Relaxed structures from a DFT study of one Zr atom on free-standing monolayer 1H-MoS2 with two neighbouring S vacancies in the upper face

They can include metastable forms and reference structures, such as a clean host or a free molecule. Learned potentials proposed many of the starting structures, and made any amorphous part.

A slab (Mo27S52Zr, net moment 2 μB), relaxed in r2SCAN+rVV10:
80
Lattice="14.2758 8.2421 0 -14.2758 8.2421 0 0 0 17" pbc="T T F"
S -0.802 1.469 6.733
S 0.79 15.116 6.689
S 2.374 1.479 6.871
S -2.406 4.158 6.93
S 0.812 4.167 6.934
S -10.248 6.863 6.884
S 11.849 6.851 6.853
S 10.304 9.645 6.944
S 2.458 12.322 6.863
S -0.861 12.354 6.911
S -5.546 4.14 7.013
S -7.136 6.909 7.036
S -3.98 6.912 7.039
S -0.804 6.918 7.005
S 2.392 6.883 7.036
S -2.397 9.65 7.043
S 0.781 9.631 7.003
S 3.987 9.6 7.02
S 7.157 9.607 7.033
S 5.605 12.349 6.979
S -3.989 12.382 7.047
S 3.976 4.122 7.07
S 7.129 4.137 7.093
S 5.565 6.863 7.078
S 8.733 6.884 7.053
S -8.747 9.658 7.062
S -5.572 9.652 7.082
Mo 13.513 7.859 8.205
Mo -11.97 7.804 8.284
Mo 0.82 13.315 8.307
Mo -2.318 2.284 8.406
Mo 0.707 2.256 8.373
Mo -0.8 5.034 8.501
Mo 10.397 7.833 8.526
Mo 2.38 10.562 8.525
Mo 3.964 13.285 8.457
Mo -2.345 13.356 8.512
Mo 3.889 2.268 8.592
Mo -3.957 5.049 8.557
Mo 2.362 5.034 8.575
Mo 5.542 5.041 8.646
Mo -7.135 5.055 8.566
Mo 8.74 5.066 8.625
Mo -8.771 7.801 8.561
Mo -5.562 7.806 8.615
Mo -2.38 7.812 8.589
Mo 0.79 7.805 8.571
Mo 3.966 7.796 8.607
Mo 7.163 7.802 8.617
Mo -7.163 10.549 8.644
Mo 5.568 10.543 8.569
Mo 8.756 10.549 8.564
Mo -3.961 10.569 8.619
Mo -0.782 10.586 8.556
S -2.324 4.049 10.04
S 0.721 4.011 10.026
S -10.513 6.875 9.994
S 12.186 7.037 10.031
S -0.691 12.545 10.047
S 2.332 12.488 10.002
S 2.035 1.181 10.05
S -5.536 4.137 10.121
S -0.79 6.846 10.107
S -7.188 6.88 10.135
S -3.954 6.867 10.143
S 2.355 6.869 10.143
S 8.819 6.93 10.138
S 10.454 9.649 10.055
S -2.344 9.661 10.144
S 0.803 9.663 10.104
S 3.952 9.665 10.122
S 7.169 9.652 10.142
S -3.892 12.44 10.139
S 5.518 12.402 10.083
S 3.905 4.094 10.162
S 7.145 4.144 10.198
S 5.556 6.896 10.178
S -8.803 9.598 10.156
S -5.551 9.635 10.182
Zr 0.7 15.175 10.311

A slab (Mo27S52Zr), relaxed in r2SCAN+rVV10:
80
Lattice="14.2758 8.2421 0 -14.2758 8.2421 0 0 0 17" pbc="T T F"
Zr 0.777 0.449 6.196
S -0.939 1.434 7.447
S -11.697 9.729 7.38
S 0.807 4.175 7.519
S -10.255 6.854 7.519
S 11.872 6.857 7.498
S 0.77 14.96 7.455
S -2.438 4.144 7.59
S 4.018 4.173 7.639
S -0.806 6.883 7.647
S -8.652 9.636 7.639
S 10.239 9.635 7.593
S -0.812 12.295 7.594
S 2.369 12.302 7.59
S 5.558 12.345 7.648
S -5.572 4.125 7.67
S 7.157 4.132 7.689
S -7.117 6.87 7.66
S -3.978 6.878 7.68
S 2.39 6.885 7.659
S 5.563 6.881 7.695
S 8.712 6.869 7.665
S -5.534 9.621 7.695
S -2.387 9.604 7.683
S 0.786 9.597 7.67
S 3.966 9.6 7.68
S 7.123 9.615 7.683
S -3.97 12.355 7.665
Mo 0.852 2.196 8.887
Mo 13.469 7.782 8.934
Mo -11.942 7.879 8.89
Mo -2.409 2.252 9.071
Mo 3.991 2.304 9.145
Mo -0.804 4.995 9.131
Mo 0.747 13.273 9.072
Mo 3.924 13.292 9.132
Mo -7.156 5.043 9.218
Mo -3.975 5.03 9.211
Mo 2.374 5.016 9.161
Mo 5.564 5.046 9.239
Mo 8.746 5.051 9.233
Mo -8.743 7.79 9.162
Mo -5.556 7.785 9.244
Mo -2.381 7.773 9.233
Mo 0.789 7.766 9.218
Mo 3.963 7.78 9.244
Mo 7.151 7.794 9.245
Mo 10.355 7.805 9.151
Mo -7.123 10.539 9.24
Mo -3.95 10.539 9.245
Mo -0.794 10.529 9.221
Mo 2.369 10.528 9.212
Mo 5.54 10.536 9.233
Mo 8.72 10.533 9.221
Mo -2.339 13.31 9.152
S 2.213 1.277 10.593
S 0.75 3.924 10.59
S -10.498 6.93 10.593
S -2.336 4.023 10.693
S 3.932 4.092 10.747
S -0.789 6.792 10.745
S 12.102 6.99 10.656
S -8.765 9.602 10.748
S 10.401 9.601 10.727
S 2.317 12.45 10.694
S 5.488 12.405 10.746
S -0.761 12.451 10.727
S -5.56 4.124 10.777
S 7.155 4.131 10.798
S -3.963 6.847 10.792
S 2.359 6.814 10.768
S -7.193 6.879 10.768
S 5.559 6.872 10.804
S 8.797 6.899 10.763
S -5.544 9.622 10.804
S -2.364 9.614 10.796
S 0.791 9.608 10.777
S 3.947 9.629 10.792
S 7.143 9.631 10.796
S -3.902 12.413 10.763

A slab (Mo27S52Zr), relaxed in r2SCAN+rVV10:
80
Lattice="14.2758 8.2421 0 -14.2758 8.2421 0 0 0 17" pbc="T T F"
Zr -0.779 14.196 6.225
S 11.703 6.971 7.35
S -0.786 1.41 7.378
S -0.819 12.158 7.408
S 0.961 15.192 7.405
S 2.471 1.466 7.459
S 0.821 4.141 7.529
S -10.228 6.9 7.526
S 2.44 12.319 7.489
S -5.56 4.124 7.639
S -2.402 4.108 7.56
S 3.99 4.141 7.639
S -3.976 6.849 7.642
S -7.115 6.874 7.64
S -0.799 6.858 7.609
S 2.392 6.86 7.633
S 8.657 6.883 7.618
S -8.702 9.64 7.638
S -5.566 9.603 7.649
S -2.415 9.556 7.609
S 0.81 9.559 7.593
S 3.983 9.596 7.627
S 7.131 9.622 7.647
S 10.275 9.672 7.56
S -4.023 12.339 7.576
S 5.581 12.36 7.612
S 7.118 4.124 7.652
S 5.541 6.871 7.664
Mo -0.821 16 8.796
Mo -11.897 7.899 8.947
Mo 0.749 13.268 8.892
Mo -2.316 2.228 9.037
Mo 0.795 2.232 8.961
Mo -2.357 13.313 9.009
Mo -0.792 4.989 9.115
Mo 10.306 7.825 9.107
Mo -0.797 10.486 9.125
Mo 2.371 10.541 9.127
Mo 3.945 13.305 9.091
Mo 3.948 2.297 9.163
Mo -7.14 5.044 9.193
Mo -3.957 5.007 9.179
Mo 2.372 5.016 9.165
Mo 5.548 5.043 9.22
Mo 8.725 5.052 9.172
Mo -8.722 7.796 9.165
Mo -5.546 7.775 9.211
Mo -2.381 7.757 9.184
Mo 0.792 7.761 9.172
Mo 3.953 7.785 9.208
Mo 7.128 7.797 9.209
Mo -7.138 10.538 9.21
Mo -3.961 10.531 9.168
Mo 5.546 10.544 9.189
Mo 8.735 10.54 9.187
S -2.199 15.207 10.531
S 0.744 3.969 10.629
S -10.447 6.915 10.612
S -0.759 12.464 10.556
S 2.278 12.477 10.582
S 2.202 1.295 10.651
S -2.314 3.997 10.661
S 3.932 4.101 10.75
S -0.788 6.805 10.712
S 2.354 6.838 10.745
S 8.774 6.894 10.721
S -8.759 9.611 10.743
S -2.365 9.619 10.722
S 0.791 9.629 10.702
S 10.431 9.603 10.679
S 3.931 9.653 10.734
S -3.887 12.423 10.659
S 5.494 12.405 10.71
S -5.544 4.117 10.75
S 7.16 4.136 10.761
S -3.947 6.833 10.754
S -7.161 6.873 10.754
S 5.542 6.881 10.775
S -5.531 9.626 10.755
S 7.144 9.637 10.757

A slab (Mo27S52Zr), relaxed in r2SCAN+rVV10:
80
Lattice="14.2758 8.2421 0 -14.2758 8.2421 0 0 0 17" pbc="T T F"
Zr 13.447 7.764 6.06
S 2.469 1.428 7.605
S -0.801 1.393 7.667
S -2.405 4.129 7.736
S 0.821 4.146 7.708
S -10.277 6.881 7.709
S 11.887 6.863 7.734
S 10.272 9.626 7.74
S -0.809 12.323 7.735
S 2.377 12.336 7.733
S 0.806 15.093 7.673
S -5.565 4.125 7.804
S 3.994 4.141 7.797
S 7.147 4.127 7.832
S -7.127 6.873 7.805
S -3.973 6.87 7.815
S -0.797 6.869 7.791
S 2.389 6.877 7.804
S 5.553 6.872 7.833
S 8.709 6.869 7.816
S -8.693 9.632 7.797
S -5.549 9.615 7.833
S -2.39 9.603 7.816
S 0.789 9.603 7.802
S 3.965 9.61 7.814
S 7.123 9.615 7.817
S -3.973 12.351 7.816
S 5.55 12.361 7.793
Mo 0.852 2.207 9.129
Mo -11.941 7.882 9.129
Mo -2.381 2.246 9.225
Mo 13.514 7.806 9.219
Mo 0.752 13.291 9.22
Mo 3.95 2.282 9.311
Mo -3.963 5.02 9.346
Mo -0.793 4.992 9.296
Mo 2.378 5.022 9.327
Mo -8.739 7.792 9.327
Mo 10.336 7.817 9.319
Mo -0.792 10.535 9.348
Mo 2.367 10.543 9.344
Mo 8.728 10.532 9.35
Mo -2.339 13.285 9.319
Mo 3.926 13.303 9.297
Mo -7.15 5.043 9.358
Mo 5.554 5.038 9.383
Mo 8.74 5.047 9.38
Mo -5.554 7.778 9.38
Mo -2.377 7.77 9.366
Mo 0.792 7.772 9.356
Mo 3.959 7.786 9.38
Mo 7.141 7.792 9.382
Mo -7.137 10.534 9.383
Mo -3.958 10.531 9.381
Mo 5.542 10.541 9.367
S 2.221 1.286 10.833
S -2.332 4.02 10.844
S 0.763 3.964 10.791
S -10.465 6.924 10.791
S 12.058 6.963 10.845
S 2.313 12.453 10.843
S -5.551 4.118 10.909
S 3.934 4.09 10.902
S 7.146 4.126 10.94
S -3.956 6.84 10.924
S -0.786 6.807 10.891
S 2.362 6.836 10.915
S -7.176 6.871 10.916
S 5.55 6.873 10.94
S 8.772 6.895 10.915
S -8.769 9.606 10.902
S -5.55 9.612 10.94
S -2.361 9.613 10.925
S 0.79 9.619 10.907
S 3.945 9.639 10.923
S 7.145 9.634 10.926
S 10.399 9.617 10.876
S -3.919 12.392 10.915
S -0.749 12.438 10.876
S 5.501 12.401 10.891

A slab (Mo27S52Zr, net moment 2 μB), relaxed in r2SCAN+rVV10:
80
Lattice="14.2758 8.2421 0 -14.2758 8.2421 0 0 0 17" pbc="T T F"
Zr -13.476 8.702 6.198
S -0.953 1.458 7.402
S 2.542 1.466 7.382
S 0.786 14.929 7.405
S 0.807 4.211 7.498
S -10.225 6.834 7.499
S 11.843 6.836 7.462
S -2.447 4.171 7.561
S -0.809 6.912 7.631
S 10.245 9.641 7.576
S -0.803 12.293 7.576
S 2.389 12.278 7.561
S 5.582 12.327 7.631
S -5.568 4.126 7.656
S 7.146 4.125 7.692
S 4.002 4.151 7.651
S -7.116 6.871 7.659
S -3.984 6.89 7.67
S 2.394 6.885 7.658
S 5.561 6.865 7.693
S 8.708 6.863 7.654
S -8.679 9.631 7.651
S -5.549 9.624 7.693
S -2.394 9.615 7.67
S 0.79 9.598 7.657
S 3.976 9.588 7.671
S 7.13 9.602 7.67
S -3.977 12.351 7.654
Mo 13.467 7.775 8.847
Mo 0.71 2.326 8.915
Mo -11.905 7.693 8.915
Mo -2.379 2.303 9.042
Mo 0.806 13.27 9.042
Mo -0.805 5.025 9.111
Mo 10.36 7.804 9.128
Mo -2.336 13.31 9.128
Mo 3.95 13.273 9.112
Mo 3.961 2.286 9.16
Mo -7.146 5.037 9.209
Mo -3.974 5.039 9.198
Mo 2.362 5.021 9.168
Mo 5.554 5.035 9.243
Mo 8.745 5.048 9.227
Mo -8.746 7.776 9.168
Mo -5.558 7.788 9.241
Mo -2.386 7.787 9.222
Mo 0.79 7.776 9.209
Mo 3.967 7.775 9.241
Mo 7.153 7.785 9.237
Mo -7.138 10.533 9.243
Mo -3.956 10.543 9.237
Mo -0.79 10.531 9.203
Mo 2.378 10.522 9.199
Mo 5.552 10.523 9.222
Mo 8.726 10.533 9.203
S 2.142 1.236 10.482
S 0.718 3.987 10.628
S -10.462 6.869 10.629
S 12.115 6.994 10.612
S -2.326 4.047 10.683
S -0.795 6.814 10.735
S 10.426 9.615 10.689
S 2.343 12.444 10.683
S 5.504 12.387 10.735
S -0.735 12.462 10.689
S -5.551 4.119 10.765
S 3.916 4.08 10.752
S 7.153 4.129 10.797
S 2.358 6.825 10.765
S -7.185 6.87 10.766
S -3.961 6.853 10.783
S 5.561 6.866 10.802
S 8.809 6.902 10.751
S -8.784 9.592 10.752
S -5.548 9.624 10.802
S -2.363 9.627 10.785
S 0.793 9.616 10.765
S 3.955 9.626 10.783
S 7.156 9.623 10.785
S -3.894 12.418 10.751

A slab (Mo27S52Zr, net moment 2 μB), relaxed in r2SCAN+rVV10:
80
Lattice="14.2758 8.2421 0 -14.2758 8.2421 0 0 0 17" pbc="T T F"
S -0.782 1.899 6.62
S -2.761 14.853 6.714
S -2.465 4.312 7.03
S 10.193 9.703 6.974
S 2.507 12.217 7.041
S 2.4 1.46 7.072
S 0.85 4.241 7.118
S -10.223 6.865 7.101
S 8.592 6.855 7.131
S -0.842 12.235 7.055
S 3.975 4.137 7.241
S -5.595 4.187 7.154
S 5.519 6.837 7.237
S -7.123 6.908 7.218
S -4.003 6.946 7.217
S -0.813 6.934 7.186
S 2.384 6.87 7.233
S 3.995 9.543 7.198
S -8.725 9.645 7.241
S -2.414 9.608 7.232
S 0.786 9.574 7.204
S 7.085 9.609 7.163
S -4.019 12.292 7.201
S 5.572 12.357 7.179
S 0.879 14.987 7.186
S 7.113 4.115 7.251
S -5.578 9.636 7.266
Zr 13.116 8.061 7.72
Mo -2.413 2.415 8.41
Mo 0.7 2.338 8.51
Mo 10.255 7.859 8.519
Mo 0.852 13.027 8.533
Mo -11.826 7.837 8.585
Mo -2.352 13.28 8.618
Mo -7.149 5.059 8.747
Mo -3.993 5.081 8.711
Mo -0.821 5.056 8.661
Mo 7.114 7.793 8.749
Mo -0.802 10.523 8.749
Mo 2.415 10.47 8.722
Mo 5.548 10.525 8.746
Mo 8.704 10.564 8.657
Mo 3.953 13.272 8.68
Mo 3.915 2.294 8.755
Mo 2.367 5.039 8.776
Mo 5.542 5.035 8.816
Mo 8.728 5.062 8.753
Mo -8.727 7.79 8.755
Mo -5.568 7.807 8.811
Mo -2.397 7.796 8.785
Mo 0.781 7.773 8.774
Mo 3.964 7.763 8.8
Mo -7.157 10.547 8.822
Mo -3.973 10.539 8.808
Mo 0.219 15.172 9.574
S 12.085 7.08 9.974
S 10.43 9.663 10.075
S 2.12 1.319 10.196
S -2.36 4.035 10.163
S 0.682 4.017 10.208
S -10.412 6.877 10.237
S 8.809 6.951 10.232
S 2.372 12.349 10.221
S -0.754 12.475 10.246
S -5.551 4.113 10.267
S -0.81 6.821 10.302
S -7.172 6.866 10.339
S -3.971 6.852 10.338
S -8.789 9.608 10.337
S -2.364 9.631 10.349
S 0.8 9.617 10.305
S 3.979 9.613 10.328
S 7.173 9.644 10.28
S 5.52 12.381 10.277
S -3.895 12.452 10.278
S 3.922 4.093 10.351
S 7.163 4.155 10.359
S 2.351 6.849 10.351
S 5.567 6.878 10.356
S -5.562 9.638 10.38

A slab (Mo27S52Zr), relaxed in r2SCAN+rVV10:
80
Lattice="14.2758 8.2421 0 -14.2758 8.2421 0 0 0 17" pbc="T T F"
Zr 0.162 0.26 6.337
S -1.134 2.146 6.656
S 2.286 1.319 7.114
S 0.793 4.313 7.246
S -10.17 6.748 7.286
S 0.925 14.687 7.306
S -2.548 4.358 7.362
S 10.238 9.681 7.356
S 2.44 12.169 7.444
S -2.086 15.26 7.413
S 3.955 4.086 7.456
S -5.588 4.152 7.495
S 5.571 6.832 7.524
S -7.114 6.875 7.506
S 2.396 6.883 7.506
S 8.787 6.879 7.472
S -4.014 6.955 7.526
S -0.824 6.989 7.468
S 3.996 9.544 7.544
S -8.758 9.615 7.466
S -2.396 9.641 7.538
S 0.805 9.589 7.546
S 7.135 9.583 7.502
S -5.565 9.654 7.536
S -0.764 12.255 7.469
S 5.597 12.284 7.495
S -7.125 12.365 7.51
S -3.907 12.401 7.5
Mo 0.489 2.397 8.583
Mo -2.374 2.439 8.735
Mo -11.863 7.551 8.712
Mo 3.801 2.199 8.907
Mo -0.838 5.087 8.901
Mo 10.451 7.882 8.918
Mo -0.295 16.12 8.856
Mo 2.337 4.988 8.971
Mo -8.771 7.76 8.987
Mo 8.734 10.541 9.015
Mo 0.899 13.129 8.964
Mo 3.972 13.217 8.978
Mo -5.497 13.308 9.044
Mo -2.244 13.337 8.984
Mo -7.151 5.034 9.063
Mo 5.535 4.989 9.052
Mo -4.019 5.102 9.05
Mo 3.987 7.729 9.093
Mo -5.582 7.826 9.094
Mo -2.406 7.819 9.085
Mo 0.79 7.764 9.074
Mo 7.191 7.761 9.055
Mo -7.186 10.538 9.058
Mo -0.786 10.512 9.094
Mo 2.418 10.462 9.102
Mo 5.578 10.481 9.085
Mo -3.962 10.581 9.084
S 1.677 1.025 10.186
S 0.648 3.941 10.388
S 12.244 7.096 10.385
S 10.504 9.681 10.446
S 3.854 3.973 10.524
S -2.339 4.078 10.47
S -10.459 6.843 10.473
S 8.891 6.931 10.545
S -8.904 9.595 10.525
S -5.559 4.11 10.61
S 7.149 4.13 10.602
S -0.812 6.816 10.582
S 2.362 6.762 10.604
S 5.594 6.807 10.623
S -7.211 6.888 10.606
S -3.993 6.894 10.649
S 7.205 9.582 10.617
S -5.593 9.67 10.637
S -0.727 12.43 10.585
S 2.423 12.363 10.617
S 5.534 12.352 10.6
S -3.865 12.468 10.581
S -2.397 9.644 10.656
S 0.8 9.574 10.655
S 4.005 9.553 10.663
